LaCoNiGa5 (C2/c)

LaCoNiGa5 was modelled from LaCo2Ga5 (Immm; itself a constructed crystal) by replacing 50% of the Co by Ni in an ordered pattern, then rearranging the Ni and Co atoms into a pattern of space group C2/c.

r2SCAN: meta-GGA DFT (our DFT code), gave the structure
HSE06: hybrid DFT (our DFT code), at the r2SCAN geometry
PBEsol: plane-wave DFT (our DFT code), relaxed for itself

Computing times, on virtual CPUs of a shared AMD EPYC server
Method | k-points | One run
r2SCAN (our DFT code) | 6×6×5 | 2 min on 2 CPUs
r2SCAN (VASP) | 6×6×5 | not given
PBEsol (our DFT code) | 6×6×5 | 2.2 min on 1 CPU
r2SCAN+rVV10 (our DFT code) | 6×6×5 | 96 s on 2 CPUs
HSE06 (our DFT code) | 6×6×5 | 2.3 min on 12 CPUs
HSE12 (our DFT code) | 6×6×5 | 2.8 min on 12 CPUs
One run is the wall time to compute the 16-atom cell from scratch, at fixed geometry with those k-points, plus any analysis of its bands, orbitals and charges, which differs between methods.

The properties listed below are for a state with no moment on Co or Ni. HSE06 tends to make a metal's bands too wide and its moments too large, so a GGA is often nearer to measurement. The density of states is a broadened average over interpolated bands, and can be 20% or more from the value at the Fermi level itself. The k-mesh alone can make changes of about 3% in the density of states, so its trend here is hardly resolved.

The crystal is monoclinic (C2/c). Its primitive cell in extended XYZ format, in Å:
16
Lattice="-2.0096 3.4356 -4.8728 2.0096 -3.4356 -4.8728 -4.0147 -6.8687 0" pbc="T T T"
Ni -2.006 -6.869 -7.132
Ni -2.008 0.001 -2.601
Co -2.008 0.001 -7.121
Co -2.006 -6.869 -2.612
Ga -2.006 -6.869 -4.868
Ga -2.008 0.001 -4.865
Ga -4.035 -5.535 -6.428
Ga -1.989 -2.128 -1.556
Ga -2.026 -4.741 -8.178
Ga 0.02 -1.333 -3.306
Ga -1.987 -4.768 -1.555
Ga -0.018 -1.306 -6.429
Ga -3.996 -5.562 -3.305
Ga -2.028 -2.101 -8.178
La 0 0 -9.74
La -2.007 -3.434 -4.867

Property | r2SCAN | HSE06 | PBEsol
Formation energy (eV/atom) | −0.500 | n/a | −0.533
Volume per atom (Å³) | 16.81 | n/a | 16.47
Density of states within 0.4 eV of E_F (states/eV per atom) | 0.39 | 0.30 | 0.42

It has no band gap in r2SCAN. It has none in HSE06 or HSE12 either.

At 0 K, PBEsol finds no imaginary vibration at the zone centre.